Relaxed crystal structures

Sm6TaO12 (R-3), relaxed in r2SCAN:
{"group": "R-3", "cell": {"a": 10.027, "c": 9.544}, "sites": [["Sm", "18f", 0.0536, 0.262, 0.6504], ["Ta", "3a", 0, 0, 0], ["O", "18f", 0.0426, 0.2273, 0.4007], ["O", "18f", 0.0411, 0.1886, 0.8911]]}

SmTaO4 (Cmc21), relaxed in r2SCAN:
{"group": "Cmc2_1", "cell": {"a": 3.901, "b": 14.791, "c": 5.513}, "sites": [["Sm", "4a", 0.5, 0.3185, 0.46], ["Ta", "4a", 0, 0.4149, 0.0159], ["O", "4a", 0, 0.2995, 0.2291], ["O", "4a", 0, 0.3345, 0.7439], ["O", "4a", 0, 0.4703, 0.361], ["O", "4a", 0.5, 0.4078, 0.0582]]}

Sm5TaMoO12 (C2), relaxed in r2SCAN:
{"group": "C2", "cell": {"a": 12.497, "b": 5.911, "c": 7.682, "beta": 107.9}, "sites": [["Ta", "2a", 0, 0.2214, 0], ["Mo", "2a", 0, 0.7724, 0], ["Sm", "2b", 0, -0.0015, 0.5], ["Sm", "4c", 0.1928, 0.4975, 0.3608], ["Sm", "4c", 0.1878, 0.5018, 0.8251], ["O", "4c", 0.001, 0.0062, 0.1983], ["O", "4c", -0.0003, 0.4978, 0.1778], ["O", "4c", 0.164, 0.2638, 0.0805], ["O", "4c", 0.1569, 0.7451, 0.0788], ["O", "4c", 0.1573, 0.252, 0.5795], ["O", "4c", 0.1547, 0.7478, 0.5755]]}

NaSmRhTaO6 (P21/m), relaxed in r2SCAN:
{"group": "P2_1/m", "cell": {"a": 5.405, "b": 7.763, "c": 16.84, "beta": 90.22}, "sites": [["Ta", "2b", 0.5, 0, 0], ["Ta", "4f", 0.0044, 0.0031, 0.1624], ["Rh", "4f", 0.4983, 0.0036, 0.3305], ["Rh", "2c", 0, 0, 0.5], ["Na", "2e", 0.9955, 0.25, 0.0098], ["Na", "2e", 0.5096, 0.25, 0.1856], ["Sm", "2e", 0.975, 0.25, 0.3538], ["Sm", "2e", 0.5203, 0.25, 0.5239], ["Sm", "2e", 0.9843, 0.25, 0.687], ["Na", "2e", 0.5042, 0.25, 0.8449], ["O", "2e", 0.4277, 0.25, 0.9935], ["O", "2e", 0.0788, 0.25, 0.1564], ["O", "2e", 0.3788, 0.25, 0.3199], ["O", "2e", 0.1122, 0.25, 0.487], ["O", "2e", 0.392, 0.25, 0.6562], ["O", "2e", 0.0808, 0.25, 0.8294], ["O", "4f", 0.7029, 0.0387, 0.0966], ["O", "4f", 0.2038, 0.962, 0.0671], ["O", "4f", 0.8098, 0.0408, 0.2627], ["O", "4f", 0.2803, 0.9517, 0.2333], ["O", "4f", 0.6897, 0.0581, 0.433], ["O", "4f", 0.1912, 0.9456, 0.398]]}

Na3Sm5Rh5Ta3O24 (P21/m), relaxed in r2SCAN:
{"group": "P2_1/m", "cell": {"a": 5.382, "b": 7.749, "c": 22.633, "beta": 90.16}, "sites": [["Ta", "2b", 0.5, 0, 0], ["Ta", "4f", 0.004, 0.0031, 0.1211], ["Rh", "4f", 0.4969, 0.0041, 0.2465], ["Rh", "4f", 0, 0.0016, 0.3734], ["Rh", "2d", 0.5, 0, 0.5], ["Na", "2e", 0.9942, 0.25, 0.0079], ["Na", "2e", 0.51, 0.25, 0.1383], ["Sm", "2e", 0.9729, 0.25, 0.264], ["Sm", "2e", 0.5228, 0.25, 0.3919], ["Sm", "2e", 0.9756, 0.25, 0.5197], ["Sm", "2e", 0.5228, 0.25, 0.646], ["Sm", "2e", 0.9851, 0.25, 0.7669], ["Na", "2e", 0.5056, 0.25, 0.885], ["O", "2e", 0.4258, 0.25, 0.995], ["O", "2e", 0.0798, 0.25, 0.1164], ["O", "2e", 0.3775, 0.25, 0.2379], ["O", "2e", 0.1145, 0.25, 0.3625], ["O", "2e", 0.382, 0.25, 0.4903], ["O", "2e", 0.1152, 0.25, 0.6182], ["O", "2e", 0.3938, 0.25, 0.744], ["O", "2e", 0.0822, 0.25, 0.8727], ["O", "4f", 0.7026, 0.0397, 0.0719], ["O", "4f", 0.2034, 0.961, 0.0501], ["O", "4f", 0.8085, 0.041, 0.1957], ["O", "4f", 0.2808, 0.9516, 0.1739], ["O", "4f", 0.6877, 0.0585, 0.3232], ["O", "4f", 0.1876, 0.9466, 0.2967], ["O", "4f", 0.8136, 0.0569, 0.4507], ["O", "4f", 0.3145, 0.9442, 0.4224]]}

NaSmCoTaO6 (Pmn21), relaxed in r2SCAN:
{"group": "Pmn2_1", "cell": {"a": 7.661, "b": 10.842, "c": 5.35}, "sites": [["Ta", "4b", 0.2494, 0.1258, 0], ["Co", "4b", 0.2478, 0.376, 0.4963], ["Na", "2a", 0, 0.8683, 0.9891], ["Na", "2a", 0, 0.1639, 0.5078], ["Sm", "2a", 0, 0.4007, 0.9857], ["Sm", "2a", 0, 0.6261, 0.4957], ["O", "2a", 0, 0.8571, 0.4137], ["O", "2a", 0, 0.1244, 0.0776], ["O", "2a", 0, 0.3891, 0.4163], ["O", "2a", 0, 0.6125, 0.0682], ["O", "4b", 0.2041, 0.0193, 0.7031], ["O", "4b", 0.2127, 0.274, 0.78], ["O", "4b", 0.286, 0.2433, 0.269], ["O", "4b", 0.2089, 0.5163, 0.7123]]}

Na3Sm4BiRh5Ta3O24 (P21/m), relaxed in r2SCAN:
{"group": "P2_1/m", "cell": {"a": 5.392, "b": 7.76, "c": 22.637, "beta": 90.27}, "sites": [["Ta", "2b", 0.5, 0, 0], ["Ta", "4f", 0.0047, 0.0031, 0.121], ["Rh", "4f", 0.4991, 0.004, 0.2462], ["Rh", "4f", 0.0058, 0.0018, 0.3727], ["Rh", "2d", 0.5, 0, 0.5], ["Na", "2e", 0.9948, 0.25, 0.0075], ["Na", "2e", 0.5104, 0.25, 0.138], ["Sm", "2e", 0.9754, 0.25, 0.2632], ["Sm", "2e", 0.5251, 0.25, 0.3904], ["Bi", "2e", 0.9855, 0.25, 0.5174], ["Sm", "2e", 0.5208, 0.25, 0.646], ["Sm", "2e", 0.9845, 0.25, 0.7669], ["Na", "2e", 0.5047, 0.25, 0.8849], ["O", "2e", 0.4266, 0.25, 0.995], ["O", "2e", 0.0798, 0.25, 0.1167], ["O", "2e", 0.3807, 0.25, 0.2376], ["O", "2e", 0.1177, 0.25, 0.3614], ["O", "2e", 0.3799, 0.25, 0.4906], ["O", "2e", 0.1097, 0.25, 0.6194], ["O", "2e", 0.3926, 0.25, 0.7438], ["O", "2e", 0.0809, 0.25, 0.873], ["O", "4f", 0.7036, 0.0395, 0.0718], ["O", "4f", 0.2042, 0.9616, 0.0501], ["O", "4f", 0.8093, 0.0402, 0.1954], ["O", "4f", 0.2808, 0.9514, 0.1739], ["O", "4f", 0.695, 0.0599, 0.322], ["O", "4f", 0.191, 0.9462, 0.2964], ["O", "4f", 0.8161, 0.0567, 0.4507], ["O", "4f", 0.3316, 0.9575, 0.4192]]}
